Relaxed structures from a DFT study of interstitial H in amorphous In-Ga-Zn oxide (In:Ga:Zn = 2:2:1)

They can include metastable forms and reference structures, such as a clean host or a free molecule. Learned potentials proposed many of the starting structures, and made any amorphous part.

A periodic cell (Ga28HIn28O98Zn14, charge +1), relaxed in r2SCAN:
169
Lattice="13.0333 0 0 0 13.0333 0 0 0 13.0333" pbc="T T T"
Zn 0.717 2.26 0.025
O 0.568 0.28 0.141
O 11.384 2.486 0.103
O 1.779 6.34 0.268
O 8.144 11.344 0.304
In 7.162 2.681 0.429
Ga 4.553 0.091 0.476
O 10.593 5.465 0.505
O 5.422 9.788 0.542
In 11.736 12.264 0.455
O 2.279 3.383 0.639
Zn 3.389 10.281 0.752
O 6.421 0.802 0.866
Zn 12.834 9.356 1.16
Ga 6.802 10.826 1.444
In 8.328 6.044 1.476
O 3.36 1.088 1.603
Ga 3.083 6.346 1.592
O 11.904 7.656 1.647
O 10.647 0.335 1.944
Ga 11.408 2.039 1.931
O 4.16 4.872 1.863
O 3.573 8.063 1.889
In 5.621 8.144 1.902
O 12.843 11.104 1.862
Ga 3.428 2.993 2.033
O 7.504 4.048 1.978
O 5.346 11.912 2.001
In 1.466 0.223 2.091
O 0.197 2.053 2.228
O 7.456 9.219 2.24
Ga 11.016 5.041 2.282
O 2.614 11.267 2.303
O 6.539 6.417 2.604
O 10.369 3.349 2.691
O 12.745 5.107 2.731
O 5.261 2.636 2.792
Ga 5.79 4.647 2.759
O 1.011 8.844 2.856
In 6.304 0.604 2.98
O 9.73 6.255 2.97
Ga 0.245 6.963 2.971
O 2.008 6.326 3.131
O 8 11.674 3.153
O 8.224 1.294 3.348
Zn 10.699 7.951 3.322
Ga 1.062 10.693 3.306
Ga 9.398 12.902 3.267
Zn 8.582 3.152 3.432
O 2.639 3.248 3.745
Zn 2.807 8.404 3.746
Zn 0.428 3.491 3.828
O 4.891 9.313 3.764
O 10.046 9.629 3.848
Ga 8.237 9.925 3.789
In 4.124 11.266 3.812
O 0.777 12.487 3.939
O 12.24 7.452 4.446
O 5.153 4.673 4.545
H 10.143 5.697 4.508
Zn 4.361 2.667 4.606
O 5.227 12.847 4.572
In 2.873 5.23 4.686
O 10.498 12.591 4.745
O 2.318 10.326 4.806
Zn 12.419 0.341 4.863
O 12.408 2.272 4.955
O 7.935 3.898 5.112
Zn 11.022 10.64 5.146
O 10.611 5.19 5.213
In 5.658 8.111 5.235
O 3.488 7.241 5.26
O 7.4 9.41 5.337
O 0.739 4.851 5.457
Ga 6.48 4.807 5.839
In 12.306 6.255 6.083
O 6.744 6.602 6.08
O 5.057 2.152 6.241
Ga 9.397 4.206 6.157
O 12.657 10.195 6.21
Ga 1.471 10.542 6.476
In 5.816 0.257 6.555
O 3.1 4.497 6.606
Ga 12.035 2.381 6.732
O 7.843 0.705 6.766
O 9.845 10.854 6.869
In 9.804 12.966 6.857
O 11.849 0.514 6.971
O 4.263 11.997 7.098
O 10.286 2.926 7.151
O 10.093 8.202 7.216
O 5.114 8.425 7.223
In 8.29 9.371 7.226
Ga 1.361 4.577 7.276
In 2.952 7.548 7.287
O 1.397 12.129 7.408
O 5.939 4.578 7.62
O 8.765 5.169 7.574
O 1.06 6.505 7.585
O 2.544 9.542 7.633
In 4.079 3.128 7.789
O 0.11 3.277 7.871
In 11.427 9.731 7.875
O 11.474 5.913 7.99
In 4.679 10.226 8.095
Ga 2.914 12.888 8.079
O 2.679 1.643 8.197
Ga 9.655 6.699 8.211
In 6.12 6.757 8.19
O 6.868 10.491 8.318
Zn 12.86 12.683 8.462
Ga 7.768 1.148 8.626
O 7.952 7.687 8.714
O 6.004 0.649 8.777
O 4.072 6.624 8.823
O 9.396 0.401 8.933
In 9.769 3.911 9.036
O 2.147 4.298 9.055
O 7.918 2.895 9.265
Ga 6.5 4.021 9.33
O 11.741 11.287 9.272
O 12.19 8.613 9.439
In 12.817 6.675 9.456
In 1.182 2.49 9.611
O 4.925 3.199 9.674
O 3.516 12.345 9.792
Ga 2.986 5.684 9.907
O 0.358 0.662 9.975
O 9.706 5.878 9.953
O 4.684 9.77 10.108
Ga 7.291 10.443 10.107
Zn 10.184 12.149 10.102
O 6.493 5.667 10.244
O 9.131 10.529 10.338
Ga 5.21 12.967 10.3
O 1.679 6.909 10.443
O 10.691 3.027 10.624
Zn 3.032 10.459 10.784
In 8.35 7.068 10.944
In 12.479 10.039 10.911
O 1.238 10.969 10.945
O 6.61 11.946 10.966
O 2.305 1.897 11.35
O 7.238 8.897 11.276
O 12.127 6.237 11.428
In 1.791 12.908 11.405
In 4.111 2.827 11.536
O 3.443 4.896 11.501
O 0.477 3.78 11.685
O 5.008 0.967 11.816
Ga 10.246 1.694 11.842
In 5.17 8.698 11.794
O 10.671 12.985 11.794
In 11.516 4.358 11.985
Ga 5.945 5.522 12.098
Ga 1.679 7.769 12.081
O 8.449 1.667 12.236
O 3.018 9.002 12.248
In 9.244 9.923 12.341
O 9.761 7.931 12.413
O 0.034 8.52 12.421
Zn 7.585 12.939 12.377
O 5.722 3.764 12.522
Ga 1.863 4.697 12.47
O 7.73 5.864 12.589
O 11.266 10.432 12.608
O 3.416 11.925 12.632
O 5.13 6.942 12.862
Ga 11.429 7.214 12.862

A periodic cell (Ga28HIn28O98Zn14, charge +1), relaxed in HSE06:
169
Lattice="13.0333 0 0 0 13.0333 0 0 0 13.0333" pbc="T T T"
O 0.569 0.289 0.149
Zn 0.648 2.277 0.068
O 11.397 2.498 0.111
O 1.793 6.315 0.244
O 8.135 11.305 0.308
In 7.135 2.664 0.405
Ga 4.551 0.122 0.475
O 10.643 5.465 0.476
In 11.749 12.265 0.457
O 5.42 9.771 0.555
O 2.172 3.406 0.706
Zn 3.408 10.32 0.739
O 6.399 0.804 0.877
Zn 12.86 9.344 1.167
In 8.292 6.002 1.486
Ga 6.8 10.806 1.464
O 3.335 1.097 1.595
Ga 3.052 6.293 1.603
O 11.912 7.652 1.642
O 4.145 4.825 1.832
O 12.859 11.101 1.848
O 10.634 0.321 1.939
Ga 11.381 2.027 1.935
O 3.591 7.983 1.908
In 5.613 8.117 1.89
Ga 3.382 2.988 2.039
O 7.476 4.01 1.963
O 5.353 11.908 2.006
In 1.455 0.222 2.091
O 0.158 2.022 2.259
Ga 11.01 5.031 2.252
O 7.421 9.2 2.275
O 2.625 11.274 2.305
O 6.513 6.378 2.563
O 10.347 3.347 2.672
Ga 5.761 4.612 2.745
O 5.234 2.61 2.806
O 12.718 5.105 2.755
O 9.719 6.24 2.931
O 1.02 8.844 2.866
In 6.286 0.599 2.988
Ga 0.233 6.955 2.978
O 1.987 6.302 3.139
O 8.014 11.646 3.147
Zn 10.697 7.936 3.309
Ga 1.076 10.698 3.302
Ga 9.39 12.886 3.269
O 8.206 1.267 3.355
Zn 8.562 3.128 3.43
Zn 2.812 8.387 3.74
O 2.622 3.261 3.755
Zn 0.413 3.489 3.838
O 4.861 9.3 3.77
Ga 8.228 9.909 3.804
In 4.127 11.256 3.808
O 10.028 9.597 3.872
O 0.764 12.489 3.922
O 12.236 7.45 4.448
O 5.147 4.668 4.532
H 10.145 5.697 4.489
Zn 4.343 2.677 4.613
O 5.246 12.806 4.58
In 2.849 5.234 4.707
O 10.494 12.586 4.746
O 2.315 10.351 4.808
Zn 12.413 0.356 4.859
O 12.399 2.281 4.981
O 7.945 3.915 5.108
O 10.599 5.219 5.215
Zn 11.006 10.629 5.157
O 3.467 7.232 5.279
In 5.642 8.143 5.251
O 7.39 9.422 5.358
O 0.732 4.864 5.478
Ga 6.483 4.83 5.809
In 12.309 6.257 6.078
O 6.721 6.622 6.054
O 5.043 2.122 6.235
Ga 9.4 4.226 6.16
O 12.657 10.202 6.227
Ga 1.472 10.549 6.479
In 5.819 0.246 6.556
O 3.084 4.45 6.591
O 7.843 0.684 6.763
Ga 12.032 2.385 6.756
O 9.846 10.859 6.88
In 9.803 12.954 6.859
O 11.831 0.524 6.985
O 4.284 11.993 7.134
O 10.299 2.971 7.169
O 5.107 8.431 7.23
In 8.288 9.383 7.237
Ga 1.361 4.576 7.289
In 2.949 7.557 7.299
O 10.085 8.244 7.263
O 1.411 12.129 7.419
O 5.949 4.595 7.587
O 8.773 5.186 7.572
O 1.081 6.502 7.596
O 2.551 9.544 7.622
In 4.082 3.112 7.766
O 0.122 3.271 7.883
In 11.435 9.752 7.889
O 11.491 5.973 7.978
In 4.686 10.22 8.112
Ga 2.925 12.884 8.095
O 2.698 1.638 8.21
Ga 9.658 6.713 8.207
In 6.121 6.763 8.171
O 6.87 10.475 8.337
Zn 12.87 12.696 8.468
Ga 7.774 1.147 8.613
O 7.938 7.686 8.7
O 6.021 0.635 8.783
O 4.078 6.61 8.805
O 9.392 0.394 8.921
In 9.75 3.925 9.042
O 2.154 4.301 9.053
O 7.917 2.898 9.235
Ga 6.513 4.038 9.285
O 11.752 11.297 9.283
In 12.84 6.711 9.444
O 12.249 8.651 9.43
In 1.211 2.498 9.617
O 4.947 3.209 9.624
O 3.523 12.356 9.808
Ga 2.989 5.686 9.903
O 9.701 5.891 9.938
O 0.392 0.679 9.975
O 4.661 9.76 10.112
Ga 7.304 10.446 10.119
Zn 10.201 12.169 10.113
O 6.518 5.662 10.222
Ga 5.222 12.963 10.302
O 1.7 6.92 10.442
O 9.133 10.556 10.358
O 10.639 3.054 10.649
Zn 3.03 10.479 10.807
In 8.366 7.084 10.938
In 12.508 10.053 10.914
O 1.242 11.005 10.991
O 6.604 11.935 10.978
O 7.24 8.893 11.261
O 2.342 1.922 11.353
O 12.131 6.247 11.392
In 1.798 12.944 11.418
In 4.152 2.83 11.469
O 3.432 4.865 11.486
O 0.471 3.768 11.661
O 5.031 0.983 11.808
In 5.178 8.712 11.793
O 10.69 13.01 11.807
Ga 10.242 1.709 11.866
In 11.533 4.372 11.955
Ga 5.99 5.528 12.07
Ga 1.697 7.762 12.088
O 8.452 1.647 12.271
O 3.023 9.008 12.266
In 9.274 9.934 12.336
O 9.793 7.954 12.372
O 0.05 8.516 12.421
Zn 7.582 12.915 12.398
O 5.745 3.771 12.477
Ga 1.864 4.661 12.456
O 7.764 5.875 12.584
O 11.283 10.454 12.587
O 3.427 11.959 12.632
O 5.169 6.946 12.814
Ga 11.447 7.215 12.843

A periodic cell (Ga28HIn28O98Zn14, charge -1), relaxed in r2SCAN:
169
Lattice="13.0333 0 0 0 13.0333 0 0 0 13.0333" pbc="T T T"
O 0.554 0.34 0.005
Zn 0.78 2.307 0.017
O 11.21 2.54 0.154
O 4.783 6.857 0.229
O 1.789 6.438 0.259
O 8.156 11.401 0.27
In 11.697 12.365 0.349
O 10.336 5.542 0.43
O 5.434 9.616 0.389
Ga 4.506 0.03 0.46
O 2.574 3.386 0.482
In 6.896 2.662 0.625
Zn 3.412 10.123 0.75
O 6.325 0.699 0.892
Zn 12.799 9.406 1.109
Ga 6.754 10.668 1.174
In 8.464 5.945 1.439
Ga 3.199 6.589 1.479
O 3.317 1.022 1.569
O 11.851 7.701 1.576
O 12.909 11.233 1.707
O 10.721 0.384 1.936
O 5.356 11.705 1.92
In 1.417 0.142 1.979
Ga 11.412 2.143 1.951
Ga 3.467 2.934 2.014
O 7.504 4.083 2.023
In 5.622 8.146 1.96
O 3.489 8.37 1.956
O 0.241 2.087 2.098
O 7.493 9.249 2.158
O 4.026 5.107 2.278
O 2.611 11.245 2.262
O 5.271 2.76 2.594
O 12.644 5.044 2.715
O 6.604 6.476 2.682
Ga 5.804 4.766 2.807
O 0.818 8.921 2.848
O 10.326 3.275 2.894
Ga 0.139 6.903 2.859
In 6.489 0.204 2.955
O 1.937 6.476 3.018
O 9.647 6.279 3.08
O 8.234 1.263 3.221
Ga 1.041 10.71 3.248
Ga 9.494 12.927 3.245
Ga 10.934 4.968 3.323
Zn 10.628 7.92 3.322
O 8.082 11.714 3.263
Zn 8.473 3.113 3.476
O 2.67 3.155 3.701
Zn 2.596 8.362 3.744
O 10.064 9.658 3.746
Ga 8.234 9.915 3.735
Zn 0.538 3.466 3.785
O 5.117 9.328 3.784
In 4.112 11.142 3.753
O 0.809 12.471 3.9
In 2.957 5.226 4.449
O 12.186 7.362 4.397
Zn 4.498 2.67 4.527
O 5.195 12.768 4.486
O 5.303 4.583 4.614
O 10.587 12.572 4.699
O 2.312 10.247 4.759
Zn 12.489 0.321 4.854
O 12.478 2.251 4.871
O 3.525 7.221 5.134
Zn 11.04 10.574 5.094
O 8.01 3.843 5.195
O 10.909 4.91 5.197
In 5.73 8.037 5.229
O 0.849 4.879 5.316
O 7.497 9.317 5.308
Ga 6.581 4.758 5.956
Ga 9.539 4.208 6.126
In 12.346 6.203 6.078
O 5.111 2.109 6.188
O 6.731 6.557 6.199
O 12.658 10.157 6.186
O 3.185 4.462 6.437
Ga 1.468 10.497 6.432
In 5.789 0.183 6.467
O 7.845 0.509 6.61
Ga 12.037 2.406 6.636
In 9.867 12.916 6.75
O 9.88 10.812 6.793
O 11.906 0.519 6.88
O 4.239 11.929 7.027
Ga 1.462 4.568 7.114
In 2.921 7.515 7.131
O 10.319 2.878 7.172
O 5.089 8.4 7.193
In 8.274 9.38 7.243
O 10.052 8.209 7.288
O 1.412 12.098 7.337
O 8.828 5.16 7.512
O 1.052 6.457 7.502
O 2.526 9.49 7.577
In 4.139 3.148 7.731
O 0.173 3.3 7.715
O 5.973 4.531 7.742
In 11.416 9.724 7.869
O 2.718 1.621 8.012
O 11.445 5.928 8.006
Ga 2.933 12.86 8.002
In 4.654 10.185 8.076
Ga 9.593 6.7 8.252
In 6.024 6.751 8.3
O 6.841 10.521 8.259
Zn 12.859 12.644 8.361
Ga 7.798 0.98 8.452
O 3.952 6.541 8.645
O 6.01 0.594 8.661
O 7.878 7.666 8.735
O 9.449 0.316 8.777
O 2.226 4.238 8.927
O 7.967 2.695 9.027
In 9.699 3.899 9.04
O 11.753 11.298 9.246
In 1.24 2.426 9.378
Ga 6.555 3.784 9.402
O 12.269 8.642 9.395
In 12.723 6.662 9.484
O 4.918 3.042 9.688
O 0.329 0.673 9.843
Ga 2.921 5.677 9.822
O 3.525 12.452 9.753
O 9.582 5.906 9.978
O 4.833 9.891 10.111
Ga 7.18 10.525 10.086
Zn 10.207 12.191 10.075
O 9.065 10.626 10.196
Ga 5.209 0.073 10.255
H 7.19 4.767 10.397
O 1.599 6.851 10.39
O 10.593 3.106 10.687
O 5.866 6.694 10.658
O 1.341 11.009 10.781
In 12.576 10.076 10.866
Zn 3.199 10.579 10.906
O 6.618 12.098 10.925
In 8.197 7.141 10.973
O 2.215 1.96 11.221
O 7.272 9.082 11.333
In 1.763 12.953 11.286
O 3.398 4.964 11.433
O 12.087 6.289 11.487
In 4.016 2.883 11.584
In 5.184 8.472 11.656
O 10.485 0.062 11.781
O 4.901 1.005 11.833
Ga 10.053 1.812 11.91
O 0.417 3.878 11.945
Ga 1.656 7.791 11.989
In 11.431 4.405 12.115
O 3.088 8.921 12.096
Ga 5.729 5.638 12.249
In 9.237 10.012 12.187
O 8.266 1.803 12.332
O 9.707 8.03 12.311
O 0.127 8.672 12.371
Zn 7.575 13.014 12.375
Ga 1.874 4.79 12.516
O 11.26 10.545 12.475
O 5.585 3.852 12.626
O 3.403 11.836 12.613
O 7.489 6.1 12.685
Ga 11.212 7.145 12.909

A periodic cell (Ga28HIn28O98Zn14, charge -1), relaxed in HSE06:
169
Lattice="13.0333 0 0 0 13.0333 0 0 0 13.0333" pbc="T T T"
Zn 0.768 2.326 0.055
O 11.169 2.567 0.182
O 1.802 6.441 0.236
O 4.773 6.845 0.228
O 8.147 11.371 0.266
In 11.702 12.382 0.33
O 10.317 5.555 0.41
O 5.45 9.568 0.384
Ga 4.496 0.034 0.461
O 2.591 3.399 0.486
In 6.822 2.649 0.643
Zn 3.437 10.12 0.753
O 6.285 0.682 0.934
Zn 12.844 9.41 1.121
Ga 6.763 10.614 1.164
In 8.457 5.894 1.435
Ga 3.181 6.621 1.474
O 3.28 0.989 1.569
O 11.859 7.698 1.562
O 12.959 11.277 1.656
In 1.383 0.097 1.949
O 10.729 0.372 1.939
O 5.383 11.646 1.931
Ga 11.401 2.137 1.96
Ga 3.425 2.863 2.008
O 7.503 4.046 2.02
In 5.616 8.114 1.96
O 3.486 8.389 1.955
O 0.228 2.061 2.099
O 7.486 9.221 2.179
O 2.632 11.247 2.283
O 4.005 5.226 2.379
O 5.227 2.828 2.514
O 6.622 6.447 2.619
O 12.617 5.016 2.716
Ga 5.783 4.768 2.792
Ga 0.096 6.867 2.846
O 10.325 3.245 2.936
O 0.783 8.968 2.873
In 6.536 0.098 2.964
O 1.888 6.518 3.002
O 9.648 6.248 3.063
O 8.227 1.219 3.255
Zn 10.618 7.89 3.323
Ga 1.066 10.728 3.268
O 8.132 11.677 3.258
Ga 9.518 12.914 3.255
Ga 10.92 4.941 3.353
Zn 8.456 3.078 3.483
O 2.66 3.162 3.682
Zn 2.562 8.363 3.738
Ga 8.238 9.884 3.745
In 4.133 11.105 3.748
Zn 0.534 3.451 3.796
O 5.119 9.287 3.784
O 10.059 9.618 3.779
O 0.793 12.473 3.89
In 2.937 5.257 4.41
O 12.18 7.338 4.393
Zn 4.463 2.727 4.539
O 5.247 12.689 4.495
O 5.356 4.555 4.603
O 10.596 12.557 4.712
O 2.325 10.255 4.773
Zn 12.489 0.327 4.865
O 12.478 2.252 4.895
O 3.501 7.222 5.14
Zn 11.035 10.554 5.113
O 8.048 3.838 5.211
O 10.921 4.916 5.22
O 0.861 4.888 5.294
In 5.724 8.047 5.252
O 7.492 9.319 5.326
Ga 6.613 4.761 5.941
In 12.373 6.2 6.075
O 5.098 2.074 6.163
Ga 9.562 4.21 6.151
O 6.718 6.559 6.189
O 12.662 10.148 6.216
O 3.195 4.41 6.368
Ga 1.474 10.49 6.444
In 5.794 0.174 6.465
O 7.846 0.496 6.613
Ga 12.04 2.405 6.658
O 9.883 10.812 6.807
In 9.863 12.9 6.756
O 11.889 0.524 6.888
Ga 1.491 4.566 7.079
In 2.92 7.52 7.129
O 4.265 11.923 7.062
O 10.347 2.914 7.222
O 5.089 8.399 7.199
O 10.036 8.246 7.345
In 8.271 9.389 7.253
O 1.428 12.091 7.343
O 8.841 5.168 7.522
O 1.08 6.446 7.473
O 2.54 9.485 7.576
In 4.153 3.14 7.696
O 0.204 3.304 7.694
O 5.978 4.526 7.714
In 11.419 9.738 7.891
O 2.743 1.613 7.98
O 11.466 5.993 7.996
Ga 2.947 12.853 8.007
In 4.664 10.174 8.086
In 6.022 6.743 8.287
Ga 9.591 6.709 8.256
O 6.845 10.505 8.274
Ga 7.801 0.984 8.445
Zn 12.866 12.642 8.354
O 3.954 6.533 8.626
O 6.022 0.586 8.666
O 7.859 7.65 8.731
O 9.445 0.316 8.765
O 2.262 4.232 8.88
O 7.96 2.696 9.032
In 9.669 3.911 9.068
In 1.286 2.424 9.326
O 11.756 11.309 9.257
Ga 6.547 3.788 9.376
O 12.302 8.673 9.403
In 12.704 6.693 9.499
O 4.918 3.038 9.654
O 0.35 0.703 9.807
Ga 2.908 5.676 9.795
O 3.519 12.489 9.769
O 9.578 5.921 9.974
O 4.821 9.905 10.111
Ga 7.179 10.541 10.097
Zn 10.217 12.222 10.085
O 9.054 10.668 10.213
Ga 5.21 0.09 10.261
H 7.179 4.805 10.347
O 1.586 6.843 10.374
O 10.532 3.137 10.731
O 5.856 6.706 10.662
O 1.342 11.052 10.797
In 12.598 10.097 10.873
Zn 3.199 10.607 10.929
O 6.599 12.103 10.938
In 8.194 7.153 10.967
O 2.224 1.992 11.187
O 7.273 9.085 11.315
In 1.748 12.996 11.261
O 3.367 4.95 11.402
In 4.025 2.899 11.548
O 12.074 6.296 11.488
In 5.184 8.475 11.638
O 10.484 0.101 11.793
O 4.898 1.025 11.843
Ga 10.009 1.836 11.953
O 0.398 3.893 12.006
Ga 1.665 7.793 11.97
In 11.424 4.413 12.129
O 3.099 8.916 12.076
In 9.253 10.025 12.17
Ga 5.748 5.655 12.251
O 9.718 8.053 12.278
O 8.231 1.79 12.39
O 0.16 8.702 12.367
O 11.263 10.577 12.448
Zn 7.55 13.001 12.403
Ga 1.88 4.788 12.514
O 5.596 3.863 12.58
O 3.421 11.831 12.628
O 7.503 6.112 12.675
Ga 11.191 7.149 12.906
O 0.551 0.367 13.009

A periodic cell (Ga28In28O98Zn14), relaxed in r2SCAN:
168
Lattice="13.0333 0 0 0 13.0333 0 0 0 13.0333" pbc="T T T"
O 0.546 0.303 0.037
Zn 0.721 2.297 0.024
O 11.258 2.515 0.124
O 4.878 6.902 0.186
O 8.167 11.404 0.25
O 1.828 6.475 0.296
In 7.074 2.74 0.376
In 11.69 12.314 0.408
Ga 4.544 0.076 0.457
O 2.512 3.366 0.502
O 10.353 5.494 0.485
O 5.513 9.718 0.49
O 6.414 0.823 0.818
Zn 3.501 10.163 0.774
Zn 12.851 9.381 1.119
Ga 6.855 10.798 1.382
In 8.448 5.931 1.452
Ga 3.275 6.545 1.48
O 3.34 1.058 1.573
O 11.892 7.698 1.596
O 12.895 11.186 1.763
O 10.643 0.374 1.941
Ga 11.382 2.115 1.938
O 5.373 11.881 1.939
In 1.442 0.162 1.989
Ga 3.465 2.982 2.04
O 7.46 4.014 1.99
In 5.692 8.183 1.996
O 3.574 8.307 1.986
O 0.21 2.072 2.103
O 4.116 4.952 2.052
O 7.548 9.223 2.196
O 2.64 11.246 2.263
O 12.66 5.065 2.735
O 6.606 6.434 2.656
O 5.237 2.606 2.792
O 10.309 3.294 2.845
Ga 5.812 4.724 2.803
In 6.285 0.576 2.922
Ga 0.199 6.913 2.897
O 0.901 8.89 2.873
O 2.013 6.417 3.014
O 9.65 6.303 3.066
O 8.008 11.648 3.138
Ga 9.398 12.88 3.241
Ga 10.932 4.984 3.299
Zn 10.652 7.935 3.317
Ga 1.073 10.708 3.262
O 8.177 1.228 3.423
Zn 8.479 3.084 3.445
O 2.617 3.237 3.717
Zn 0.502 3.486 3.782
Zn 2.67 8.388 3.757
O 5.132 9.38 3.822
O 10.084 9.659 3.796
Ga 8.257 9.898 3.783
In 4.155 11.214 3.756
O 0.813 12.486 3.894
O 12.203 7.385 4.407
In 2.876 5.27 4.55
O 5.196 12.849 4.525
Zn 4.37 2.684 4.606
O 5.193 4.623 4.59
O 10.525 12.563 4.7
Zn 12.45 0.324 4.805
O 12.444 2.257 4.848
O 2.35 10.303 4.772
O 7.948 3.864 5.143
Zn 11.069 10.59 5.119
O 10.858 4.928 5.18
O 3.5 7.271 5.199
In 5.694 8.091 5.31
O 0.759 4.92 5.368
O 7.507 9.299 5.35
Ga 6.504 4.742 5.913
Ga 9.477 4.214 6.089
In 12.243 6.251 6.108
O 6.63 6.524 6.237
O 12.694 10.181 6.204
O 4.963 2.15 6.286
Ga 1.504 10.531 6.443
In 5.835 0.298 6.461
O 3.069 4.583 6.52
Ga 11.999 2.404 6.608
O 7.847 0.535 6.816
O 9.902 10.815 6.835
In 9.882 12.918 6.772
O 11.912 0.514 6.858
O 10.258 2.855 7.118
Ga 1.317 4.643 7.179
In 2.914 7.538 7.216
O 4.368 12.051 7.162
O 10.113 8.176 7.265
O 5.098 8.402 7.29
In 8.311 9.379 7.272
O 1.461 12.134 7.345
O 8.825 5.167 7.501
O 0.98 6.541 7.542
O 2.581 9.545 7.599
O 0.087 3.3 7.737
O 6.002 4.385 7.699
In 3.917 3.235 7.772
In 11.458 9.708 7.877
Ga 2.952 12.913 8.043
O 2.622 1.656 8.115
O 11.423 5.855 8.086
In 4.701 10.222 8.114
In 6.045 6.691 8.342
Ga 9.574 6.708 8.262
O 6.882 10.572 8.258
Zn 12.883 12.661 8.35
Ga 7.942 0.975 8.65
O 3.962 6.466 8.659
O 7.902 7.69 8.708
O 9.59 0.331 8.849
O 6.066 1.126 8.85
In 9.824 3.959 8.995
O 2.067 4.294 8.992
Ga 6.361 3.159 9.056
O 11.82 11.279 9.241
O 8.082 2.759 9.271
O 12.233 8.629 9.443
In 1.103 2.465 9.461
In 12.744 6.671 9.525
O 4.725 3.372 9.743
O 3.597 12.493 9.77
O 0.268 0.665 9.882
Ga 2.924 5.662 9.877
O 9.524 5.883 9.989
Ga 7.183 10.525 10.095
Zn 10.277 12.104 10.11
O 4.958 9.95 10.168
O 9.076 10.591 10.224
Ga 5.235 0.152 10.286
O 1.637 6.903 10.406
O 10.747 3.103 10.612
O 5.992 6.62 10.616
O 1.417 11.01 10.731
O 6.749 12.241 10.761
In 12.641 10.077 10.879
Zn 3.284 10.627 10.942
In 8.21 7.123 11.011
O 2.165 1.946 11.245
In 1.737 12.948 11.303
O 7.298 9.066 11.35
O 3.363 5.001 11.516
O 12.068 6.321 11.529
In 3.927 2.911 11.659
In 5.265 8.512 11.737
O 10.566 0.016 11.784
O 4.903 1.072 11.838
Ga 10.199 1.776 11.798
O 0.411 3.894 11.93
Ga 1.747 7.825 12.011
In 11.428 4.413 12.117
O 3.182 8.959 12.121
O 8.393 1.783 12.172
Ga 5.747 5.623 12.224
In 9.249 9.983 12.223
O 9.655 7.988 12.43
O 0.241 8.729 12.386
Zn 7.663 13.008 12.36
O 5.614 3.833 12.526
O 11.28 10.505 12.479
Ga 1.827 4.815 12.579
O 7.549 5.915 12.648
O 3.446 11.875 12.614
Ga 11.187 7.115 12.98
